Relaxed structures from a DFT study of the aqueous cleavage of the Ta-O bond of TaO(OH)2-OTaO(OH)2 (a cluster model of Ta2O5) by HF with H3O⁺; 3 further explicit waters, its parts already together

They can include metastable forms and fragments. Learned potentials proposed many of the starting structures.

The products' complex (1 F, 14 H, 11 O and 2 Ta atoms, charge +1, singlet), relaxed in B3LYP-D4 in a continuum of water:
28
pbc="F F F"
O -0.566 0.932 -1.419
Ta 1.344 1.545 -0.529
O 0.553 3.045 0.368
O 1.608 2.364 -2.234
O 3.106 1.838 0.155
Ta -1.084 -2.676 0.148
O -0.023 -2.059 1.421
O -2.6 -3.278 1.168
O 0.488 0.542 1.17
F -0.553 -4.469 -0.388
O -1.994 -1.098 -0.64
O 1.849 -0.354 -0.968
O 0.224 -2.228 -1.534
O -0.97 2.273 2.581
H 0.011 3.06 1.184
H 1.002 2.569 -2.962
H -0.672 0.975 -2.383
H 0.332 -0.441 1.26
H 3.885 1.285 -0.012
H -2.791 -0.774 -0.19
H -0.118 1.036 1.784
H -1.939 2.257 2.527
H 2.54 -0.783 -0.44
H -3.371 -3.723 0.782
H 0.731 -2.962 -1.915
H 0.883 -1.453 -1.355
H -0.763 2.433 3.516
H -1.111 0.142 -1.095

An intermediate (1 F, 14 H, 11 O and 2 Ta atoms, charge +1, singlet), relaxed in B3LYP-D4 in a continuum of water:
28
pbc="F F F"
O -0.649 1.164 -1.344
Ta 0.229 -0.876 -1.676
O -0.477 -0.596 -3.431
O 1.945 0.02 -1.926
O 0.438 -0.76 0.232
Ta 0.878 0.197 1.869
O -0.133 -0.811 3.135
O 2.215 1.305 0.424
O -0.615 1.424 1.259
F 2.48 -0.902 2.104
O 1.501 1.565 3.063
O 0.744 -2.696 -1.94
O -1.805 -1.48 -1.111
O -2.847 -0.163 0.866
H -1.107 -0.038 -3.905
H 2.2 0.438 -2.764
H 3.101 1.566 0.718
H -0.732 2.276 1.706
H 1.1 -3.296 -1.266
H 1.815 2.477 2.994
H -2.11 0.444 1.116
H -2.463 -1.552 -1.821
H 2.294 0.912 -0.486
H -0.534 -1.684 3.001
H -0.722 1.41 -0.373
H -2.244 -1 -0.327
H -3.006 -0.711 1.651
H -1.498 1.365 -1.767

The reactants' complex (1 F, 14 H, 11 O and 2 Ta atoms, charge +1, singlet), relaxed in B3LYP-D4 in a continuum of water:
28
pbc="F F F"
O -0.999 1.867 1.171
Ta -1.545 -0.286 1.277
O -1.915 -0.019 3.119
O -3.314 0.148 0.677
O -0.687 -0.221 -0.493
Ta 0.439 -1.109 -1.704
O -0.117 -2.839 -1.015
O 0.613 0.99 -2.44
O 2.24 -1.079 -1.212
F 2.603 0.392 0.762
O 0.261 -1.505 -3.564
O -1.621 -2.192 1.217
O 0.555 -0.425 1.968
O 1.199 2.328 -0.229
H -1.591 0.304 3.971
H -3.618 0.098 -0.242
H 1.217 1.158 -3.181
H 2.488 -0.506 -0.393
H -1.147 -2.657 0.485
H -0.487 -1.297 -4.147
H 1.623 3.199 -0.205
H 1.385 -0.087 1.483
H 0.85 1.627 -1.702
H 0.159 -3.699 -1.367
H -0.169 2.116 0.66
H 0.715 -0.337 2.92
H 1.842 1.676 0.172
H -0.981 2.356 2.01

An intermediate (1 F, 14 H, 11 O and 2 Ta atoms, charge +1, singlet), relaxed in B3LYP-D4 in a continuum of water:
28
pbc="F F F"
O -2.83 -1.844 0.179
Ta -1.191 -1.274 0.987
O -1.911 0.279 1.848
O 0.059 -2.372 -0.136
O -0.667 0.113 -0.555
Ta 1.016 0.881 -1.624
O 2.171 0.241 -0.16
O 0.575 2.544 -0.847
O 0.766 -0.609 1.873
F -0.242 0.862 -3.12
O 2.405 1.42 -2.757
O -1.211 -2.496 2.462
O 1.152 -1.255 -2.149
O -1.06 2.854 1.293
H -1.655 1.223 1.721
H 0.485 -3.14 0.275
H -0.034 2.709 -0.078
H 0.693 0.074 2.559
H -1.404 0.741 -0.645
H 2.986 1.571 -3.512
H 1.386 -0.25 1.168
H -1.795 3.468 1.129
H -0.544 -2.632 3.151
H 2.875 -0.408 -0.32
H 0.702 -1.522 -2.967
H 0.761 -1.822 -1.392
H -0.572 3.246 2.036
H -2.918 -2.602 -0.421

An intermediate (1 F, 14 H, 11 O and 2 Ta atoms, charge +1, singlet), relaxed in B3LYP-D4 in a continuum of water:
28
pbc="F F F"
O 3.324 1.442 1.412
Ta 1.931 0.716 0.346
O 2.874 -0.806 -0.353
O 2.138 1.778 -1.276
O 0.064 -0.421 -0.809
Ta -2.05 -1.056 0.182
O -3.785 -1.592 0.728
O -2.11 0.925 0.273
O 0.401 1.676 0.906
F -2.562 -0.834 -1.692
O -1.242 -0.9 1.991
O 1.322 -0.708 1.892
O -1.266 -2.774 -0.071
O -0.256 1.396 -2.62
H 2.625 -1.703 -0.619
H 2.85 1.565 -1.9
H -2.343 1.423 -0.527
H -0.568 1.499 0.772
H -0.159 0.253 -1.547
H 0.569 1.831 -2.309
H -0.971 2.021 -2.42
H 0.431 -1.19 -1.28
H 0.32 -0.839 1.996
H -4.532 -0.996 0.901
H -0.454 -3.19 -0.394
H 1.738 -1.585 1.889
H -1.515 -0.167 2.565
H 3.224 2.235 1.964
